Relaxed structures from a DFT study of HfCl4 adsorbed on chlorinated rutile TiO2(110), with 2.6 terminal Cl and 2.6 bridging Cl per nm²

They can include metastable forms and reference structures, such as a clean host or a free molecule. Learned potentials proposed many of the starting structures, and made any amorphous part.

A slab (Cl10H12HfO75Ti36), relaxed in r2SCAN+rVV10 with the first 54 atoms held:
134
Lattice="10.9719 0 0 3.3121 10.4601 0 0 0 32" pbc="T T F"
H 0.694 0.504 5
H 3.074 2.247 5
H 5.455 3.991 5
H 7.835 5.734 5
H 10.216 7.477 5
H 12.597 9.221 5
H 6.2 1.511 5.433
O 2.484 1.582 5.391
O 4.865 3.325 5.391
H 8.581 3.255 5.433
H 10.962 4.998 5.433
O 7.245 5.068 5.391
H 2.371 6.741 5.433
O 9.626 6.812 5.391
H 4.751 8.485 5.433
O 12.007 8.555 5.391
H 7.132 10.228 5.433
O 3.415 10.299 5.391
O 6.676 0.872 6.001
O 9.057 2.615 6.001
O 11.438 4.358 6.001
O 2.846 6.102 6.001
O 5.227 7.845 6.001
O 7.608 9.588 6.001
Ti 0 0 7.27
Ti 5.486 0 7.27
O 9.032 0.152 7.27
O 4.321 1.591 7.27
Ti 2.381 1.743 7.27
Ti 7.867 1.743 7.27
O 11.413 1.895 7.27
O 6.701 3.335 7.27
Ti 4.761 3.487 7.27
Ti 10.247 3.487 7.27
O 2.821 3.639 7.27
O 9.082 5.078 7.27
Ti 1.656 5.23 7.27
Ti 7.142 5.23 7.27
O 5.202 5.382 7.27
O 11.463 6.821 7.27
Ti 4.037 6.973 7.27
Ti 9.523 6.973 7.27
O 7.583 7.125 7.27
O 2.871 8.565 7.27
Ti 6.417 8.717 7.27
Ti 11.903 8.717 7.27
O 9.963 8.869 7.27
O 5.252 10.308 7.27
O 6.676 0.872 8.538
O 9.057 2.615 8.538
O 11.438 4.358 8.538
O 2.846 6.102 8.538
O 5.227 7.845 8.538
O 7.608 9.588 8.538
O 2.421 1.742 9.288
O 4.768 3.457 9.287
O 7.165 5.214 9.269
O 9.56 6.973 9.288
O 11.907 8.697 9.281
O 3.336 10.449 9.265
Ti 5.921 4.305 10.437
Ti 13.087 9.55 10.399
O 8.628 0.713 10.529
Ti 1.282 0.915 10.466
O 11.004 2.459 10.528
Ti 9.079 2.611 10.541
O 7.141 2.75 10.547
O 2.421 4.207 10.537
O 9.512 4.49 10.548
O 4.797 5.944 10.516
Ti 2.854 6.087 10.534
Ti 8.394 6.126 10.459
O 7.176 7.687 10.517
O 3.304 7.983 10.539
O 9.562 9.438 10.544
Ti 7.617 9.587 10.515
O 5.686 9.722 10.542
Ti 6.696 0.852 10.578
O 4.764 1.005 10.566
Ti 11.463 4.349 10.603
O 11.903 6.243 10.55
Ti 5.244 7.823 10.591
Ti 3.597 2.612 10.727
Ti 10.704 7.814 10.684
O 0.002 0.005 11.749
O 2.376 1.728 11.827
O 4.799 3.498 11.828
O 7.152 5.227 11.763
O 9.515 6.958 11.816
O 11.935 8.715 11.824
O 11.491 4.365 12.524
O 2.868 6.066 12.534
O 5.24 7.801 12.543
O 7.627 9.561 12.496
O 6.711 0.862 12.575
O 9.085 2.599 12.557
Ti 7.154 5.213 13.528
Ti 3.324 10.44 13.511
Ti 7.914 1.74 13.677
Ti 3.983 6.918 13.696
O 2.934 8.57 13.733
O 9.077 0.153 13.809
O 4.329 1.573 13.834
O 11.413 1.866 13.805
O 6.761 3.335 13.804
Ti 10.39 3.57 13.836
O 9.076 5.06 13.812
O 5.253 5.39 13.836
O 11.462 6.817 13.849
O 7.555 7.08 13.82
Ti 11.892 8.688 13.782
Ti 6.509 8.764 13.762
O 9.998 8.844 13.834
O 5.232 10.273 13.784
O 2.858 3.615 13.897
Ti 8.711 10.418 13.898
Ti 2.36 1.719 14.041
Ti 4.794 3.478 13.993
Ti 1.687 5.215 14.017
Ti 9.507 6.946 14.049
O 11.474 4.362 15.046
O 7.588 9.547 14.984
O 2.864 6.184 15.142
Cl 6.689 0.78 15.637
Cl 9.117 2.632 15.627
Cl 5.188 7.881 15.689
Cl 12.219 8.717 16.137
Cl 2.233 1.568 16.233
Cl 4.942 3.471 16.18
Cl 9.357 6.909 16.237
Hf 2.965 6.944 17.177
Cl 12.153 5.753 18.012
Cl 4.641 5.764 18.265
Cl 3.273 8.819 18.542

A slab (Cl10H12HfO75Ti36), relaxed in r2SCAN+rVV10 with the first 54 atoms held:
134
Lattice="10.9719 0 0 3.3121 10.4601 0 0 0 32" pbc="T T F"
H 0.694 0.504 5
H 3.074 2.247 5
H 5.455 3.991 5
H 7.835 5.734 5
H 10.216 7.477 5
H 12.597 9.221 5
H 6.2 1.511 5.433
O 2.484 1.582 5.391
O 4.865 3.325 5.391
H 8.581 3.255 5.433
H 10.962 4.998 5.433
O 7.245 5.068 5.391
H 2.371 6.741 5.433
O 9.626 6.812 5.391
H 4.751 8.485 5.433
O 12.007 8.555 5.391
H 7.132 10.228 5.433
O 3.415 10.299 5.391
O 6.676 0.872 6.001
O 9.057 2.615 6.001
O 11.438 4.358 6.001
O 2.846 6.102 6.001
O 5.227 7.845 6.001
O 7.608 9.588 6.001
Ti 0 0 7.27
Ti 5.486 0 7.27
O 9.032 0.152 7.27
O 4.321 1.591 7.27
Ti 2.381 1.743 7.27
Ti 7.867 1.743 7.27
O 11.413 1.895 7.27
O 6.701 3.335 7.27
Ti 4.761 3.487 7.27
Ti 10.247 3.487 7.27
O 2.821 3.639 7.27
O 9.082 5.078 7.27
Ti 1.656 5.23 7.27
Ti 7.142 5.23 7.27
O 5.202 5.382 7.27
O 11.463 6.821 7.27
Ti 4.037 6.973 7.27
Ti 9.523 6.973 7.27
O 7.583 7.125 7.27
O 2.871 8.565 7.27
Ti 6.417 8.717 7.27
Ti 11.903 8.717 7.27
O 9.963 8.869 7.27
O 5.252 10.308 7.27
O 6.676 0.872 8.538
O 9.057 2.615 8.538
O 11.438 4.358 8.538
O 2.846 6.102 8.538
O 5.227 7.845 8.538
O 7.608 9.588 8.538
O 2.421 1.747 9.296
O 4.766 3.458 9.294
O 7.165 5.219 9.275
O 9.556 6.976 9.297
O 11.903 8.699 9.293
O 3.333 10.454 9.271
Ti 8.354 6.105 10.432
Ti 13.11 9.567 10.407
O 8.63 0.712 10.533
Ti 1.29 0.918 10.476
O 10.996 2.452 10.531
Ti 9.074 2.612 10.544
O 7.137 2.751 10.541
O 2.416 4.202 10.542
Ti 5.892 4.298 10.469
O 9.505 4.494 10.541
O 4.801 5.944 10.523
O 11.891 6.248 10.543
O 7.186 7.685 10.527
O 3.298 7.991 10.534
O 9.567 9.435 10.548
Ti 7.611 9.578 10.526
O 5.688 9.73 10.533
Ti 6.689 0.857 10.572
O 4.766 1.009 10.571
Ti 11.457 4.347 10.604
Ti 2.86 6.086 10.556
Ti 10.723 7.82 10.62
Ti 3.59 2.611 10.73
Ti 5.235 7.831 10.654
O 2.379 1.719 11.836
O 4.8 3.5 11.835
O 7.174 5.212 11.773
O 9.528 6.966 11.842
O 11.928 8.72 11.836
O 3.315 10.456 11.767
O 11.459 4.351 12.505
O 2.859 6.086 12.495
O 5.239 7.832 12.533
O 7.606 9.565 12.495
O 6.714 0.877 12.579
O 9.06 2.6 12.565
Ti 7.155 5.219 13.543
Ti 3.34 10.45 13.535
Ti 7.904 1.758 13.686
Ti 11.905 8.732 13.738
O 9.069 0.157 13.842
O 11.414 1.864 13.828
O 9.081 5.077 13.847
O 5.261 5.39 13.802
O 11.459 6.838 13.832
Ti 3.939 6.902 13.801
Ti 9.553 6.955 13.811
O 7.567 7.079 13.806
O 2.905 8.587 13.797
Ti 6.479 8.719 13.833
O 9.999 8.866 13.83
O 5.225 10.276 13.81
Ti 8.673 10.411 13.843
O 4.344 1.6 13.869
O 6.744 3.337 13.859
O 2.854 3.596 13.874
Ti 10.404 3.572 13.88
Ti 1.708 5.218 13.962
Ti 2.374 1.717 14.058
Ti 4.785 3.514 14.054
O 11.477 4.368 15.042
O 2.873 6.102 15.011
O 7.598 9.555 14.981
Cl 9.107 2.622 15.647
Cl 6.638 0.777 15.669
Cl 5.236 7.829 15.662
Cl 9.388 6.982 16.23
Cl 12.224 8.688 16.239
Cl 2.265 1.582 16.251
Cl 4.881 3.679 16.251
Hf 10.296 8.873 17.837
Cl 8.088 9.522 18.12
Cl 8.032 0.232 18.826
Cl 10.695 7.272 19.426

A slab (Cl10H12HfO75Ti36), relaxed in r2SCAN+rVV10 with the first 54 atoms held:
134
Lattice="10.9719 0 0 3.3121 10.4601 0 0 0 32" pbc="T T F"
H 0.694 0.504 5
H 3.074 2.247 5
H 5.455 3.991 5
H 7.835 5.734 5
H 10.216 7.477 5
H 12.597 9.221 5
H 6.2 1.511 5.433
O 2.484 1.582 5.391
O 4.865 3.325 5.391
H 8.581 3.255 5.433
H 10.962 4.998 5.433
O 7.245 5.068 5.391
H 2.371 6.741 5.433
O 9.626 6.812 5.391
H 4.751 8.485 5.433
O 12.007 8.555 5.391
H 7.132 10.228 5.433
O 3.415 10.299 5.391
O 6.676 0.872 6.001
O 9.057 2.615 6.001
O 11.438 4.358 6.001
O 2.846 6.102 6.001
O 5.227 7.845 6.001
O 7.608 9.588 6.001
Ti 0 0 7.27
Ti 5.486 0 7.27
O 9.032 0.152 7.27
O 4.321 1.591 7.27
Ti 2.381 1.743 7.27
Ti 7.867 1.743 7.27
O 11.413 1.895 7.27
O 6.701 3.335 7.27
Ti 4.761 3.487 7.27
Ti 10.247 3.487 7.27
O 2.821 3.639 7.27
O 9.082 5.078 7.27
Ti 1.656 5.23 7.27
Ti 7.142 5.23 7.27
O 5.202 5.382 7.27
O 11.463 6.821 7.27
Ti 4.037 6.973 7.27
Ti 9.523 6.973 7.27
O 7.583 7.125 7.27
O 2.871 8.565 7.27
Ti 6.417 8.717 7.27
Ti 11.903 8.717 7.27
O 9.963 8.869 7.27
O 5.252 10.308 7.27
O 6.676 0.872 8.538
O 9.057 2.615 8.538
O 11.438 4.358 8.538
O 2.846 6.102 8.538
O 5.227 7.845 8.538
O 7.608 9.588 8.538
O 2.421 1.747 9.295
O 4.766 3.458 9.294
O 7.165 5.22 9.275
O 9.557 6.976 9.297
O 11.902 8.699 9.292
O 3.333 10.454 9.27
Ti 8.352 6.109 10.433
Ti 13.11 9.569 10.406
O 8.629 0.712 10.532
Ti 1.29 0.919 10.476
O 10.996 2.453 10.53
Ti 9.075 2.618 10.544
O 7.137 2.752 10.541
O 2.416 4.202 10.54
Ti 5.894 4.298 10.469
O 9.505 4.494 10.541
O 4.801 5.945 10.523
O 11.89 6.248 10.542
O 7.186 7.686 10.526
O 3.297 7.991 10.533
O 9.567 9.436 10.547
Ti 7.614 9.582 10.526
O 5.688 9.731 10.532
Ti 6.694 0.856 10.571
O 4.766 1.01 10.57
Ti 11.46 4.348 10.604
Ti 2.864 6.088 10.556
Ti 10.724 7.818 10.62
Ti 3.591 2.611 10.729
Ti 5.236 7.834 10.654
O 2.378 1.72 11.835
O 4.8 3.5 11.835
O 7.174 5.212 11.773
O 9.528 6.967 11.841
O 11.928 8.72 11.835
O 3.315 10.456 11.766
O 11.459 4.351 12.505
O 2.859 6.085 12.494
O 5.238 7.834 12.532
O 7.605 9.565 12.494
O 6.715 0.878 12.578
O 9.06 2.601 12.564
Ti 7.156 5.22 13.542
Ti 3.342 10.449 13.534
Ti 7.906 1.758 13.686
Ti 11.908 8.732 13.737
O 9.069 0.157 13.841
O 11.414 1.864 13.827
O 9.081 5.078 13.847
O 5.262 5.39 13.8
O 11.458 6.838 13.832
Ti 3.941 6.9 13.8
Ti 9.554 6.96 13.813
O 7.566 7.08 13.805
O 2.905 8.587 13.796
Ti 6.479 8.719 13.834
O 9.999 8.867 13.829
O 5.225 10.277 13.811
Ti 8.673 10.413 13.839
O 4.345 1.601 13.868
O 6.745 3.337 13.859
O 2.855 3.596 13.874
Ti 10.402 3.575 13.879
Ti 1.708 5.219 13.961
Ti 2.371 1.72 14.059
Ti 4.786 3.512 14.053
O 11.477 4.369 15.041
O 2.874 6.102 15.01
O 7.598 9.557 14.98
Cl 9.107 2.621 15.646
Cl 6.638 0.775 15.669
Cl 5.235 7.83 15.661
Cl 4.883 3.68 16.249
Cl 9.386 6.988 16.229
Cl 12.225 8.689 16.238
Cl 2.266 1.585 16.252
Hf 10.294 8.89 17.831
Cl 8.084 9.533 18.115
Cl 8.03 0.249 18.819
Cl 10.695 7.291 19.421

A slab (Cl10H12HfO75Ti36), relaxed in r2SCAN+rVV10 with the first 54 atoms held:
134
Lattice="10.9719 0 0 3.3121 10.4601 0 0 0 32" pbc="T T F"
H 0.694 0.504 5
H 3.074 2.247 5
H 5.455 3.991 5
H 7.835 5.734 5
H 10.216 7.477 5
H 12.597 9.221 5
H 6.2 1.511 5.433
O 2.484 1.582 5.391
O 4.865 3.325 5.391
H 8.581 3.255 5.433
H 10.962 4.998 5.433
O 7.245 5.068 5.391
H 2.371 6.741 5.433
O 9.626 6.812 5.391
H 4.751 8.485 5.433
O 12.007 8.555 5.391
H 7.132 10.228 5.433
O 3.415 10.299 5.391
O 6.676 0.872 6.001
O 9.057 2.615 6.001
O 11.438 4.358 6.001
O 2.846 6.102 6.001
O 5.227 7.845 6.001
O 7.608 9.588 6.001
Ti 0 0 7.27
Ti 5.486 0 7.27
O 9.032 0.152 7.27
O 4.321 1.591 7.27
Ti 2.381 1.743 7.27
Ti 7.867 1.743 7.27
O 11.413 1.895 7.27
O 6.701 3.335 7.27
Ti 4.761 3.487 7.27
Ti 10.247 3.487 7.27
O 2.821 3.639 7.27
O 9.082 5.078 7.27
Ti 1.656 5.23 7.27
Ti 7.142 5.23 7.27
O 5.202 5.382 7.27
O 11.463 6.821 7.27
Ti 4.037 6.973 7.27
Ti 9.523 6.973 7.27
O 7.583 7.125 7.27
O 2.871 8.565 7.27
Ti 6.417 8.717 7.27
Ti 11.903 8.717 7.27
O 9.963 8.869 7.27
O 5.252 10.308 7.27
O 6.676 0.872 8.538
O 9.057 2.615 8.538
O 11.438 4.358 8.538
O 2.846 6.102 8.538
O 5.227 7.845 8.538
O 7.608 9.588 8.538
O 2.423 1.74 9.291
O 4.769 3.453 9.291
O 7.167 5.213 9.272
O 9.56 6.971 9.29
O 11.911 8.695 9.281
O 3.343 10.446 9.265
Ti 5.918 4.298 10.446
Ti 13.097 9.555 10.39
O 8.629 0.71 10.52
Ti 1.291 0.916 10.47
O 11.004 2.454 10.52
Ti 9.076 2.609 10.543
O 7.142 2.749 10.548
O 2.424 4.205 10.533
O 9.509 4.487 10.548
O 4.798 5.941 10.511
Ti 2.859 6.085 10.548
Ti 8.383 6.118 10.457
O 7.178 7.684 10.521
O 3.304 7.984 10.545
O 9.568 9.435 10.539
Ti 7.614 9.586 10.526
Ti 6.699 0.844 10.571
O 4.768 1.006 10.569
Ti 11.465 4.342 10.581
O 11.905 6.244 10.552
Ti 5.243 7.816 10.614
O 5.686 9.721 10.552
Ti 3.606 2.615 10.733
Ti 10.701 7.803 10.665
O 10.962 0.017 11.751
O 2.384 1.726 11.834
O 4.8 3.502 11.834
O 7.149 5.226 11.767
O 9.522 6.957 11.816
O 11.932 8.723 11.827
O 11.493 4.341 12.496
O 2.886 6.061 12.537
O 5.234 7.775 12.548
O 7.644 9.558 12.492
O 6.725 0.858 12.577
O 9.079 2.579 12.557
Ti 7.15 5.219 13.531
Ti 3.331 10.45 13.512
Ti 7.905 1.734 13.688
O 2.941 8.568 13.728
Ti 11.895 8.693 13.736
O 5.238 10.257 13.745
O 9.082 0.143 13.839
O 11.433 1.859 13.828
O 6.757 3.333 13.834
Ti 10.394 3.55 13.827
O 9.074 5.043 13.785
O 5.247 5.379 13.839
O 11.473 6.827 13.815
Ti 3.962 6.934 13.771
O 7.586 7.07 13.822
Ti 6.504 8.73 13.774
O 4.358 1.587 13.854
O 2.861 3.597 13.916
Ti 1.706 5.178 13.946
O 10.008 8.841 13.854
Ti 8.715 10.392 13.892
Ti 2.398 1.679 14.032
Ti 9.543 6.912 14.015
Ti 4.806 3.492 14.051
O 11.449 4.396 15.002
O 7.595 9.543 14.981
O 2.77 6.167 15.153
Cl 6.688 0.789 15.646
Cl 9.129 2.638 15.632
Cl 5.244 7.855 15.612
Cl 2.319 1.424 16.215
Cl 9.473 6.825 16.229
Cl 12.333 8.707 16.178
Cl 4.921 3.631 16.253
Hf 2.185 6.54 17.281
Cl 1.691 4.324 17.682
Cl 4.182 6.771 18.385
Cl 11.77 7.308 18.99
